Relaxed crystal structures

Sr2YBiO6 (Pn-3), relaxed in r2SCANh:
{"group": "Pn-3", "origin": 2, "cell": {"a": 8.412}, "sites": [["Sr", "2a", 0.25, 0.25, 0.25], ["Sr", "6d", 0.25, 0.75, 0.75], ["Y", "4b", 0, 0, 0], ["Bi", "4c", 0.5, 0.5, 0.5], ["O", "24h", 0.0339, 0.5407, 0.7584]]}

Sr16Y7Bi8SnO48 (P-1), relaxed in r2SCANh:
{"group": "P-1", "cell": {"a": 11.743, "b": 11.825, "c": 11.829, "alpha": 60.75, "beta": 60.35, "gamma": 60.32}, "sites": [["Sr", "2i", 0.1287, 0.6457, 0.1055], ["Sr", "2i", 0.1312, 0.1457, 0.6021], ["Sr", "2i", 0.1316, 0.1029, 0.1466], ["Sr", "2i", 0.1339, 0.6032, 0.6434], ["Sr", "2i", 0.3702, 0.3541, 0.8938], ["Sr", "2i", 0.37, 0.8952, 0.8533], ["Sr", "2i", 0.3709, 0.8507, 0.3972], ["Sr", "2i", 0.3718, 0.3966, 0.3544], ["Y", "1a", 0, 0, 0], ["Y", "1b", 0, 0, 0.5], ["Y", "1c", 0, 0.5, 0], ["Y", "1d", 0.5, 0, 0], ["Y", "1e", 0.5, 0.5, 0], ["Y", "1f", 0.5, 0, 0.5], ["Y", "1g", 0, 0.5, 0.5], ["Bi", "2i", 0.2495, 0.7483, 0.7501], ["Bi", "2i", 0.25, 0.2504, 0.2496], ["Bi", "2i", 0.251, 0.2505, 0.748], ["Bi", "2i", 0.2521, 0.749, 0.2493], ["Sn", "1h", 0.5, 0.5, 0.5], ["O", "2i", 0.0829, 0.3553, 0.3855], ["O", "2i", 0.0843, 0.8542, 0.886], ["O", "2i", 0.0854, 0.3895, 0.8516], ["O", "2i", 0.0861, 0.882, 0.3587], ["O", "2i", 0.1301, 0.826, 0.6271], ["O", "2i", 0.1313, 0.1264, 0.8255], ["O", "2i", 0.1321, 0.3256, 0.1257], ["O", "2i", 0.1342, 0.6238, 0.3278], ["O", "2i", 0.1773, 0.0825, 0.3675], ["O", "2i", 0.1771, 0.3672, 0.5809], ["O", "2i", 0.1767, 0.5818, 0.8684], ["O", "2i", 0.177, 0.8674, 0.083], ["O", "2i", 0.3227, 0.4179, 0.1326], ["O", "2i", 0.3247, 0.1363, 0.916], ["O", "2i", 0.326, 0.9133, 0.629], ["O", "2i", 0.3359, 0.6241, 0.4187], ["O", "2i", 0.3682, 0.1746, 0.3738], ["O", "2i", 0.3686, 0.8745, 0.1739], ["O", "2i", 0.3723, 0.6726, 0.8693], ["O", "2i", 0.3779, 0.3796, 0.6617], ["O", "2i", 0.4175, 0.1121, 0.645], ["O", "2i", 0.4168, 0.1456, 0.1136], ["O", "2i", 0.4175, 0.6142, 0.1434], ["O", "2i", 0.4174, 0.6351, 0.6103]]}

Sr16Y7Bi8SiO48 (P1), relaxed in r2SCANh:
{"group": "P1", "cell": {"a": 11.909, "b": 11.925, "c": 11.776, "alpha": 59.8, "beta": 89.31, "gamma": 59.53}, "sites": [["Sr", "1a", 0.125, 0.25, 0.875], ["Sr", "1a", 0.3468, 0.7632, 0.6232], ["Sr", "1a", 0.1006, 0.7473, 0.8573], ["Sr", "1a", 0.3935, 0.2565, 0.633], ["Sr", "1a", 0.6584, 0.2531, 0.8655], ["Sr", "1a", 0.8567, 0.754, 0.6228], ["Sr", "1a", 0.0931, 0.7737, 0.3532], ["Sr", "1a", 0.3874, 0.2661, 0.1148], ["Sr", "1a", 0.6417, 0.2672, 0.3623], ["Sr", "1a", 0.8451, 0.7664, 0.1223], ["Sr", "1a", 0.6018, 0.7589, 0.3638], ["Sr", "1a", 0.8967, 0.2383, 0.1132], ["Sr", "1a", 0.1362, 0.2626, 0.367], ["Sr", "1a", 0.3342, 0.7767, 0.1247], ["Sr", "1a", 0.6008, 0.757, 0.866], ["Sr", "1a", 0.883, 0.2661, 0.6285], ["Si", "1a", 0.0044, -0.0364, 0.9698], ["Y", "1a", -0.0041, 0.5112, 0.4938], ["Y", "1a", -0.0077, 0.5088, -0.0041], ["Y", "1a", 0.4918, 0.0106, -0.0043], ["Y", "1a", 0.4919, 0.0173, 0.4926], ["Y", "1a", 0.4951, 0.5135, -0.0077], ["Y", "1a", 0.4934, 0.5152, 0.4925], ["Y", "1a", -0.0051, 0.014, 0.4937], ["Bi", "1a", 0.2461, 0.5072, 0.7422], ["Bi", "1a", 0.2483, 0.0107, 0.2522], ["Bi", "1a", 0.2424, 0.0053, 0.7477], ["Bi", "1a", 0.7391, 0.5242, 0.7366], ["Bi", "1a", 0.7453, 0.5105, 0.2429], ["Bi", "1a", 0.7457, 0.005, 0.7457], ["Bi", "1a", 0.7406, 0.0166, 0.2445], ["Bi", "1a", 0.2441, 0.5106, 0.2438], ["O", "1a", 0.168, 0.4704, 0.1213], ["O", "1a", 0.3166, 0.5698, 0.3502], ["O", "1a", 0.127, 0.9563, 0.6786], ["O", "1a", 0.3422, 0.0642, 0.8266], ["O", "1a", 0.8931, 1.0322, 0.827], ["O", "1a", 0.6148, -0.0266, 0.6714], ["O", "1a", 0.3258, 0.5507, 0.8631], ["O", "1a", 0.1701, 0.4672, 0.6181], ["O", "1a", 0.6293, 0.0539, 0.8677], ["O", "1a", 0.8669, 0.9605, 0.6267], ["O", "1a", 0.5715, 0.5789, 0.8124], ["O", "1a", 0.9094, 0.4751, 0.664], ["O", "1a", 0.913, -0.0206, 0.0714], ["O", "1a", 0.6164, 1.0693, 0.3599], ["O", "1a", 0.4158, 0.4539, 0.6718], ["O", "1a", 0.08, 0.5579, 0.8195], ["O", "1a", 0.8856, 0.765, 0.4084], ["O", "1a", 0.6074, 0.2628, 0.0665], ["O", "1a", 0.3879, 0.7675, 0.4155], ["O", "1a", 0.1081, 0.2533, 0.0843], ["O", "1a", 0.1286, 0.7689, 0.0544], ["O", "1a", 0.344, 0.2752, 0.4151], ["O", "1a", 0.1387, 0.7511, 0.5814], ["O", "1a", 0.3447, 0.2683, 0.9056], ["O", "1a", 0.6625, 0.4788, 0.615], ["O", "1a", 0.8204, 0.5688, 0.855], ["O", "1a", 0.6255, 0.9618, 0.1652], ["O", "1a", 0.8696, 0.0595, 0.3216], ["O", "1a", 0.3609, 1.0685, 0.3163], ["O", "1a", 0.1328, -0.0345, 0.1829], ["O", "1a", 0.8228, 0.5562, 0.3625], ["O", "1a", 0.6739, 0.4597, 0.1251], ["O", "1a", 0.1355, 0.0492, 0.3824], ["O", "1a", 0.3718, 0.9638, 0.1315], ["O", "1a", 0.0742, 0.5706, 0.3091], ["O", "1a", 0.4082, 0.4651, 0.1689], ["O", "1a", 0.3652, -0.0321, 0.6279], ["O", "1a", 0.0926, 1.0398, 0.8968], ["O", "1a", 0.9134, 0.4686, 0.1728], ["O", "1a", 0.576, 0.5589, 0.3145], ["O", "1a", 0.3761, 0.7721, 0.9155], ["O", "1a", 0.1019, 0.2459, 0.5927], ["O", "1a", 0.8784, 0.769, 0.9103], ["O", "1a", 0.6236, 0.2485, 0.5884], ["O", "1a", 0.6383, 0.7622, 0.5722], ["O", "1a", 0.8438, 0.2904, 0.8884], ["O", "1a", 0.6385, 0.7528, 0.0768], ["O", "1a", 0.8516, 0.2704, 0.4141]]}

Sr16Y7Bi8SiO48 (P-1), relaxed in r2SCANh:
{"group": "P-1", "cell": {"a": 11.708, "b": 11.772, "c": 11.793, "alpha": 60.75, "beta": 60.24, "gamma": 60.29}, "sites": [["Sr", "2i", 0.1262, 0.6446, 0.1068], ["Sr", "2i", 0.1334, 0.1444, 0.5998], ["Sr", "2i", 0.1319, 0.1049, 0.1465], ["Sr", "2i", 0.1475, 0.5985, 0.6349], ["Sr", "2i", 0.3738, 0.3572, 0.8841], ["Sr", "2i", 0.3725, 0.8927, 0.852], ["Sr", "2i", 0.3755, 0.8392, 0.3997], ["Sr", "2i", 0.3781, 0.3986, 0.3571], ["Y", "1a", 0, 0, 0], ["Y", "1b", 0, 0, 0.5], ["Y", "1c", 0, 0.5, 0], ["Y", "1d", 0.5, 0, 0], ["Y", "1e", 0.5, 0.5, 0], ["Y", "1f", 0.5, 0, 0.5], ["Y", "1g", 0, 0.5, 0.5], ["Bi", "2i", 0.2509, 0.7448, 0.7478], ["Bi", "2i", 0.2496, 0.2515, 0.2491], ["Bi", "2i", 0.2541, 0.2519, 0.7447], ["Bi", "2i", 0.2522, 0.7509, 0.2456], ["Si", "1h", 0.5, 0.5, 0.5], ["O", "2i", 0.0792, 0.3541, 0.3869], ["O", "2i", 0.0867, 0.855, 0.8821], ["O", "2i", 0.0917, 0.3897, 0.8483], ["O", "2i", 0.0835, 0.8828, 0.3602], ["O", "2i", 0.1322, 0.8228, 0.6255], ["O", "2i", 0.1308, 0.13, 0.8247], ["O", "2i", 0.133, 0.3265, 0.1237], ["O", "2i", 0.1357, 0.6204, 0.3299], ["O", "2i", 0.1801, 0.0803, 0.3661], ["O", "2i", 0.1783, 0.3675, 0.5811], ["O", "2i", 0.1757, 0.582, 0.8713], ["O", "2i", 0.1779, 0.8675, 0.0795], ["O", "2i", 0.3207, 0.4202, 0.1342], ["O", "2i", 0.3261, 0.1391, 0.9114], ["O", "2i", 0.3299, 0.9073, 0.6248], ["O", "2i", 0.3679, 0.6003, 0.4289], ["O", "2i", 0.3684, 0.1757, 0.374], ["O", "2i", 0.3688, 0.8772, 0.1741], ["O", "2i", 0.3753, 0.6711, 0.8634], ["O", "2i", 0.3867, 0.3793, 0.6505], ["O", "2i", 0.4164, 0.1123, 0.645], ["O", "2i", 0.418, 0.1492, 0.1099], ["O", "2i", 0.42, 0.6141, 0.1402], ["O", "2i", 0.4162, 0.6192, 0.6105]]}

Sr16Y7Bi8NbO48 (P1), relaxed in r2SCANh:
{"group": "P1", "cell": {"a": 11.997, "b": 11.863, "c": 11.749, "alpha": 60.18, "beta": 90.02, "gamma": 59.68}, "sites": [["Sr", "1a", 0.125, 0.25, 0.875], ["Sr", "1a", 0.413, 0.7489, 0.6191], ["Sr", "1a", 0.1669, 0.7488, 0.8802], ["Sr", "1a", 0.3714, 0.2507, 0.6147], ["Sr", "1a", 0.6203, 0.2447, 0.882], ["Sr", "1a", 0.9223, 0.7467, 0.6168], ["Sr", "1a", 0.1663, 0.745, 0.3779], ["Sr", "1a", 0.373, 0.2487, 0.1184], ["Sr", "1a", 0.6287, 0.2427, 0.3819], ["Sr", "1a", 0.918, 0.7442, 0.1232], ["Sr", "1a", 0.6664, 0.7516, 0.3753], ["Sr", "1a", 0.8762, 0.2396, 0.1216], ["Sr", "1a", 0.1223, 0.2491, 0.3771], ["Sr", "1a", 0.4143, 0.7516, 0.1151], ["Sr", "1a", 0.6658, 0.7506, 0.8787], ["Sr", "1a", 0.8777, 0.2437, 0.621], ["Nb", "1a", 0.0205, 0.0001, 0.9943], ["Y", "1a", 0.0188, 0.4966, 0.4986], ["Y", "1a", 0.0195, 0.4974, -0.0018], ["Y", "1a", 0.5191, -0.0028, -0.0004], ["Y", "1a", 0.5223, -0.0051, 0.5011], ["Y", "1a", 0.5231, 0.4966, 0.0007], ["Y", "1a", 0.5225, 0.4967, 0.499], ["Y", "1a", 0.0221, -0.0046, 0.4991], ["Bi", "1a", 0.2722, 0.4963, 0.7495], ["Bi", "1a", 0.2728, -0.0062, 0.2481], ["Bi", "1a", 0.2695, -0.0017, 0.7472], ["Bi", "1a", 0.772, 0.4937, 0.7518], ["Bi", "1a", 0.7704, 0.4962, 0.2485], ["Bi", "1a", 0.7711, -0.0012, 0.7509], ["Bi", "1a", 0.7688, -0.0036, 0.2524], ["Bi", "1a", 0.2711, 0.4993, 0.2456], ["O", "1a", 0.1464, 0.5436, 0.0846], ["O", "1a", 0.3858, 0.4629, 0.4084], ["O", "1a", 0.1056, 1.0469, 0.6247], ["O", "1a", 0.4342, -0.0542, 0.8734], ["O", "1a", 0.9461, 0.9603, 0.8701], ["O", "1a", 0.6045, 0.0427, 0.6335], ["O", "1a", 0.3995, 0.4451, 0.9154], ["O", "1a", 0.1475, 0.5425, 0.5852], ["O", "1a", 0.6986, -0.047, 0.9181], ["O", "1a", 0.8506, 1.0423, 0.5894], ["O", "1a", 0.6596, 0.438, 0.8754], ["O", "1a", 0.8938, 0.536, 0.6355], ["O", "1a", 0.8652, 0.0539, 0.0434], ["O", "1a", 0.6963, 0.9442, 0.4265], ["O", "1a", 0.3906, 0.5445, 0.6264], ["O", "1a", 0.1545, 0.4484, 0.8736], ["O", "1a", 0.8753, 0.7382, 0.3272], ["O", "1a", 0.6648, 0.2575, 0.1768], ["O", "1a", 0.3762, 0.7552, 0.325], ["O", "1a", 0.1602, 0.2351, 0.1681], ["O", "1a", 0.1257, 0.7631, 0.1502], ["O", "1a", 0.407, 0.2577, 0.3262], ["O", "1a", 0.1428, 0.7351, 0.6788], ["O", "1a", 0.4029, 0.2566, 0.8202], ["O", "1a", 0.6563, 0.5342, 0.5867], ["O", "1a", 0.895, 0.4463, 0.9167], ["O", "1a", 0.5827, 1.0508, 0.1231], ["O", "1a", 0.9546, -0.0699, 0.3896], ["O", "1a", 0.4349, 0.9505, 0.3699], ["O", "1a", 0.1015, 0.0323, 0.1161], ["O", "1a", 0.9, 0.439, 0.4168], ["O", "1a", 0.6429, 0.5555, 0.0779], ["O", "1a", 0.193, -0.0479, 0.4083], ["O", "1a", 0.3408, 1.0368, 0.0801], ["O", "1a", 0.1511, 0.458, 0.3654], ["O", "1a", 0.3801, 0.5563, 0.1193], ["O", "1a", 0.3458, 0.0454, 0.5814], ["O", "1a", 0.1817, 0.9563, 0.9142], ["O", "1a", 0.8892, 0.5456, 0.1261], ["O", "1a", 0.653, 0.4468, 0.3717], ["O", "1a", 0.3726, 0.7587, 0.8245], ["O", "1a", 0.1673, 0.2363, 0.6731], ["O", "1a", 0.8807, 0.7583, 0.828], ["O", "1a", 0.6654, 0.2381, 0.6745], ["O", "1a", 0.6321, 0.7338, 0.6773], ["O", "1a", 0.9245, 0.2361, 0.8348], ["O", "1a", 0.6356, 0.7366, 0.1744], ["O", "1a", 0.9064, 0.2557, 0.3219]]}

Sr16Y7Bi8GeO48 (P1), relaxed in r2SCANh:
{"group": "P1", "cell": {"a": 11.807, "b": 11.816, "c": 11.807, "alpha": 60.66, "beta": 90.21, "gamma": 59.5}, "sites": [["Sr", "1a", 0.125, 0.25, 0.875], ["Sr", "1a", 0.382, 0.7022, 0.6605], ["Sr", "1a", 0.1269, 0.7193, 0.9178], ["Sr", "1a", 0.3901, 0.2407, 0.6245], ["Sr", "1a", 0.6394, 0.1986, 0.92], ["Sr", "1a", 0.8884, 0.7411, 0.6222], ["Sr", "1a", 0.1208, 0.7613, 0.3574], ["Sr", "1a", 0.3856, 0.2019, 0.1645], ["Sr", "1a", 0.626, 0.2559, 0.372], ["Sr", "1a", 0.8911, 0.7087, 0.1624], ["Sr", "1a", 0.626, 0.7113, 0.4097], ["Sr", "1a", 0.8879, 0.2347, 0.1173], ["Sr", "1a", 0.1232, 0.214, 0.4139], ["Sr", "1a", 0.3802, 0.7471, 0.1227], ["Sr", "1a", 0.629, 0.7466, 0.8742], ["Sr", "1a", 0.8899, 0.1953, 0.6723], ["Ge", "1a", 0.0085, -0.0172, 1.0128], ["Y", "1a", 0.0082, 0.4763, 0.5187], ["Y", "1a", 0.0075, 0.4775, 0.0182], ["Y", "1a", 0.5069, -0.0235, 0.018], ["Y", "1a", 0.5063, -0.0244, 0.5194], ["Y", "1a", 0.506, 0.4766, 0.0179], ["Y", "1a", 0.507, 0.4759, 0.5191], ["Y", "1a", 0.0058, -0.0238, 0.519], ["Bi", "1a", 0.2578, 0.476, 0.7688], ["Bi", "1a", 0.2517, -0.0201, 0.2643], ["Bi", "1a", 0.2561, -0.0206, 0.7703], ["Bi", "1a", 0.7574, 0.4723, 0.7691], ["Bi", "1a", 0.7577, 0.4769, 0.2669], ["Bi", "1a", 0.7623, -0.0274, 0.7722], ["Bi", "1a", 0.7544, -0.0246, 0.271], ["Bi", "1a", 0.257, 0.481, 0.2664], ["O", "1a", 0.1794, 0.4546, 0.1294], ["O", "1a", 0.3338, 0.5049, 0.4055], ["O", "1a", 0.1778, 0.9433, 0.6439], ["O", "1a", 0.3309, 0.0093, 0.9029], ["O", "1a", 0.857, 1.0193, 0.8902], ["O", "1a", 0.6811, -0.0836, 0.6659], ["O", "1a", 0.3283, 0.5441, 0.8701], ["O", "1a", 0.1853, 0.4092, 0.6671], ["O", "1a", 0.5962, 0.0232, 0.8466], ["O", "1a", 0.9265, 0.9301, 0.6964], ["O", "1a", 0.6387, 0.4267, 0.8895], ["O", "1a", 0.8828, 0.5124, 0.6561], ["O", "1a", 0.9023, 0.0123, 0.1208], ["O", "1a", 0.63, 0.9292, 0.3884], ["O", "1a", 0.4267, 0.431, 0.6952], ["O", "1a", 0.0907, 0.5184, 0.8442], ["O", "1a", 0.9303, 0.726, 0.4003], ["O", "1a", 0.5822, 0.2273, 0.1389], ["O", "1a", 0.371, 0.7384, 0.4261], ["O", "1a", 0.1347, 0.2187, 0.102], ["O", "1a", 0.0935, 0.7368, 0.1376], ["O", "1a", 0.4202, 0.2359, 0.3913], ["O", "1a", 0.1367, 0.7161, 0.5985], ["O", "1a", 0.3789, 0.2359, 0.9372], ["O", "1a", 0.6805, 0.4485, 0.6309], ["O", "1a", 0.8379, 0.496, 0.9066], ["O", "1a", 0.679, 0.9411, 0.1324], ["O", "1a", 0.83, 0.0094, 0.4127], ["O", "1a", 0.3294, 1.0329, 0.3767], ["O", "1a", 0.1629, -0.0641, 0.1395], ["O", "1a", 0.8328, 0.5396, 0.3708], ["O", "1a", 0.6851, 0.4129, 0.1624], ["O", "1a", 0.0884, 0.0184, 0.3424], ["O", "1a", 0.4171, 0.9324, 0.1894], ["O", "1a", 0.1308, 0.4405, 0.3796], ["O", "1a", 0.3816, 0.521, 0.152], ["O", "1a", 0.3789, 0.02, 0.6527], ["O", "1a", 0.1213, 0.9415, 0.9045], ["O", "1a", 0.9233, 0.4357, 0.1907], ["O", "1a", 0.5919, 0.518, 0.3452], ["O", "1a", 0.4153, 0.7381, 0.8964], ["O", "1a", 0.0908, 0.2176, 0.6456], ["O", "1a", 0.8779, 0.7349, 0.9372], ["O", "1a", 0.6435, 0.2138, 0.6088], ["O", "1a", 0.5911, 0.7153, 0.651], ["O", "1a", 0.9289, 0.2138, 0.8927], ["O", "1a", 0.6299, 0.7171, 0.0991], ["O", "1a", 0.8835, 0.2365, 0.4366]]}

Sr16Y7Bi8TiO48 (P1), relaxed in r2SCANh:
{"group": "P1", "cell": {"a": 11.818, "b": 11.94, "c": 11.798, "alpha": 59.7, "beta": 89.82, "gamma": 59.71}, "sites": [["Sr", "1a", 0.125, 0.25, 0.875], ["Sr", "1a", 0.3655, 0.7243, 0.6095], ["Sr", "1a", 0.1272, 0.7572, 0.8762], ["Sr", "1a", 0.3713, 0.2234, 0.611], ["Sr", "1a", 0.6349, 0.2098, 0.8702], ["Sr", "1a", 0.8725, 0.7644, 0.6083], ["Sr", "1a", 0.1253, 0.7167, 0.3644], ["Sr", "1a", 0.3652, 0.2683, 0.1082], ["Sr", "1a", 0.63, 0.2559, 0.3668], ["Sr", "1a", 0.872, 0.7256, 0.111], ["Sr", "1a", 0.6269, 0.7576, 0.3682], ["Sr", "1a", 0.8723, 0.2177, 0.1077], ["Sr", "1a", 0.1286, 0.2147, 0.3722], ["Sr", "1a", 0.3574, 0.7671, 0.1115], ["Sr", "1a", 0.6306, 0.7117, 0.8728], ["Sr", "1a", 0.8746, 0.2597, 0.6196], ["Ti", "1a", -0.0063, -0.0082, 0.9879], ["Y", "1a", -0.0008, 0.488, 0.4916], ["Y", "1a", -0.0016, 0.4887, -0.0085], ["Y", "1a", 0.4982, -0.0119, -0.009], ["Y", "1a", 0.4991, -0.0091, 0.4897], ["Y", "1a", 0.4985, 0.4904, -0.0102], ["Y", "1a", 0.4992, 0.4892, 0.49], ["Y", "1a", -0.001, -0.0103, 0.4912], ["Bi", "1a", 0.2491, 0.4879, 0.741], ["Bi", "1a", 0.2462, -0.0127, 0.2407], ["Bi", "1a", 0.2493, -0.013, 0.7456], ["Bi", "1a", 0.7459, 0.4975, 0.7363], ["Bi", "1a", 0.7486, 0.4892, 0.2414], ["Bi", "1a", 0.752, -0.0106, 0.7418], ["Bi", "1a", 0.75, -0.0098, 0.2358], ["Bi", "1a", 0.2469, 0.4912, 0.2398], ["O", "1a", 0.1325, 0.5278, 0.076], ["O", "1a", 0.3655, 0.4502, 0.4039], ["O", "1a", 0.1713, 0.943, 0.6269], ["O", "1a", 0.3212, 0.0354, 0.8628], ["O", "1a", 0.8853, 0.9429, 0.9117], ["O", "1a", 0.6292, 0.0357, 0.5754], ["O", "1a", 0.3205, 0.5311, 0.8666], ["O", "1a", 0.1774, 0.4459, 0.615], ["O", "1a", 0.5893, 0.047, 0.8202], ["O", "1a", 0.915, 0.9291, 0.6654], ["O", "1a", 0.5708, 0.5626, 0.8128], ["O", "1a", 0.9222, 0.4246, 0.6657], ["O", "1a", 0.9179, -0.0456, 0.1491], ["O", "1a", 0.5843, 1.0242, 0.3126], ["O", "1a", 0.4167, 0.4577, 0.6674], ["O", "1a", 0.0826, 0.5162, 0.8158], ["O", "1a", 0.8718, 0.7494, 0.4008], ["O", "1a", 0.6358, 0.2314, 0.0715], ["O", "1a", 0.3198, 0.7488, 0.3629], ["O", "1a", 0.1728, 0.2263, 0.1143], ["O", "1a", 0.1598, 0.7403, 0.1149], ["O", "1a", 0.3227, 0.2496, 0.3631], ["O", "1a", 0.1293, 0.7314, 0.575], ["O", "1a", 0.3685, 0.2454, 0.9064], ["O", "1a", 0.6263, 0.5366, 0.5647], ["O", "1a", 0.8679, 0.4456, 0.915], ["O", "1a", 0.6739, 0.9455, 0.1172], ["O", "1a", 0.8282, 0.033, 0.3562], ["O", "1a", 0.3672, 0.948, 0.4039], ["O", "1a", 0.1186, 0.0215, 0.077], ["O", "1a", 0.8207, 0.5347, 0.3639], ["O", "1a", 0.678, 0.4418, 0.1191], ["O", "1a", 0.0834, 0.0496, 0.3175], ["O", "1a", 0.4085, 0.9291, 0.1621], ["O", "1a", 0.0846, 0.5429, 0.3185], ["O", "1a", 0.412, 0.4341, 0.1638], ["O", "1a", 0.4124, -0.039, 0.6654], ["O", "1a", 0.0848, 1.0106, 0.8411], ["O", "1a", 0.9163, 0.4603, 0.1683], ["O", "1a", 0.58, 0.5188, 0.3126], ["O", "1a", 0.3649, 0.7477, 0.9103], ["O", "1a", 0.1248, 0.2271, 0.5801], ["O", "1a", 0.8255, 0.7509, 0.8671], ["O", "1a", 0.6782, 0.2282, 0.6248], ["O", "1a", 0.6775, 0.7374, 0.6119], ["O", "1a", 0.853, 0.2011, 0.8842], ["O", "1a", 0.6308, 0.7314, 0.0752], ["O", "1a", 0.8675, 0.2465, 0.4092]]}

Sr16Y7Bi8RhO48 (P-1), relaxed in r2SCANh:
{"group": "P-1", "cell": {"a": 11.709, "b": 11.778, "c": 11.804, "alpha": 60.71, "beta": 60.34, "gamma": 60.26}, "sites": [["Sr", "2i", 0.1282, 0.645, 0.1062], ["Sr", "2i", 0.1313, 0.1037, 0.1464], ["Sr", "2i", 0.1312, 0.1449, 0.602], ["Sr", "2i", 0.1411, 0.6003, 0.6415], ["Sr", "2i", 0.3706, 0.8941, 0.8539], ["Sr", "2i", 0.3716, 0.3559, 0.8908], ["Sr", "2i", 0.3741, 0.3975, 0.3578], ["Sr", "2i", 0.3746, 0.8405, 0.3988], ["Y", "1a", 0, 0, 0], ["Y", "1b", 0, 0, 0.5], ["Y", "1c", 0, 0.5, 0], ["Y", "1d", 0.5, 0, 0], ["Y", "1e", 0.5, 0.5, 0], ["Y", "1f", 0.5, 0, 0.5], ["Y", "1g", 0, 0.5, 0.5], ["Bi", "2i", 0.2497, 0.2502, 0.2501], ["Bi", "2i", 0.2501, 0.7471, 0.7494], ["Bi", "2i", 0.2527, 0.2509, 0.7467], ["Bi", "2i", 0.253, 0.748, 0.2501], ["Rh", "1h", 0.5, 0.5, 0.5], ["O", "2i", 0.0812, 0.3556, 0.3857], ["O", "2i", 0.0858, 0.8547, 0.8849], ["O", "2i", 0.0881, 0.8802, 0.359], ["O", "2i", 0.0888, 0.3869, 0.8519], ["O", "2i", 0.1284, 0.8261, 0.6292], ["O", "2i", 0.1324, 0.1271, 0.8258], ["O", "2i", 0.132, 0.326, 0.1255], ["O", "2i", 0.1341, 0.6249, 0.3282], ["O", "2i", 0.1759, 0.5823, 0.87], ["O", "2i", 0.1763, 0.8668, 0.0847], ["O", "2i", 0.1766, 0.3669, 0.5827], ["O", "2i", 0.1791, 0.0804, 0.3681], ["O", "2i", 0.3225, 0.4182, 0.1324], ["O", "2i", 0.3254, 0.1369, 0.9134], ["O", "2i", 0.3267, 0.9115, 0.6298], ["O", "2i", 0.3338, 0.6237, 0.4196], ["O", "2i", 0.368, 0.1755, 0.3743], ["O", "2i", 0.3685, 0.8738, 0.1729], ["O", "2i", 0.3724, 0.6717, 0.8683], ["O", "2i", 0.3783, 0.3772, 0.6649], ["O", "2i", 0.4161, 0.6153, 0.1425], ["O", "2i", 0.4165, 0.1133, 0.6447], ["O", "2i", 0.4168, 0.1461, 0.1127], ["O", "2i", 0.4175, 0.635, 0.6106]]}

Sr16PbY7Bi8O48 (P-1), relaxed in r2SCANh:
{"group": "P-1", "cell": {"a": 11.76, "b": 11.845, "c": 11.853, "alpha": 60.81, "beta": 60.37, "gamma": 60.35}, "sites": [["Sr", "2i", 0.1293, 0.6042, 0.6469], ["Sr", "2i", 0.1301, 0.1461, 0.6027], ["Sr", "2i", 0.1297, 0.6479, 0.104], ["Sr", "2i", 0.1319, 0.1029, 0.1458], ["Sr", "2i", 0.3691, 0.3956, 0.3535], ["Sr", "2i", 0.3691, 0.8544, 0.3963], ["Sr", "2i", 0.3695, 0.8975, 0.8519], ["Sr", "2i", 0.3696, 0.3535, 0.8969], ["Pb", "1a", 0, 0, 0], ["Y", "1b", 0, 0, 0.5], ["Y", "1c", 0, 0.5, 0], ["Y", "1d", 0.5, 0, 0], ["Y", "1e", 0.5, 0.5, 0], ["Y", "1f", 0.5, 0, 0.5], ["Y", "1g", 0, 0.5, 0.5], ["Y", "1h", 0.5, 0.5, 0.5], ["Bi", "2i", 0.2501, 0.2502, 0.2496], ["Bi", "2i", 0.2509, 0.2514, 0.7491], ["Bi", "2i", 0.2509, 0.7488, 0.2515], ["Bi", "2i", 0.2516, 0.7489, 0.7489], ["O", "2i", 0.0829, 0.8522, 0.8864], ["O", "2i", 0.0843, 0.3862, 0.855], ["O", "2i", 0.0853, 0.3551, 0.3856], ["O", "2i", 0.0846, 0.8864, 0.3545], ["O", "2i", 0.1309, 0.3265, 0.1269], ["O", "2i", 0.1305, 0.6273, 0.3271], ["O", "2i", 0.1316, 0.1282, 0.8232], ["O", "2i", 0.1326, 0.8267, 0.6251], ["O", "2i", 0.1758, 0.0841, 0.3674], ["O", "2i", 0.1767, 0.3688, 0.5827], ["O", "2i", 0.177, 0.5826, 0.8661], ["O", "2i", 0.1806, 0.8656, 0.0817], ["O", "2i", 0.3233, 0.4169, 0.1323], ["O", "2i", 0.3229, 0.6329, 0.4181], ["O", "2i", 0.3238, 0.1324, 0.9164], ["O", "2i", 0.3236, 0.9169, 0.6333], ["O", "2i", 0.3693, 0.1728, 0.3727], ["O", "2i", 0.3693, 0.3738, 0.674], ["O", "2i", 0.3692, 0.6736, 0.873], ["O", "2i", 0.3697, 0.8728, 0.1739], ["O", "2i", 0.4154, 0.1448, 0.1143], ["O", "2i", 0.416, 0.1149, 0.644], ["O", "2i", 0.4162, 0.6124, 0.1465], ["O", "2i", 0.4173, 0.6453, 0.6131]]}
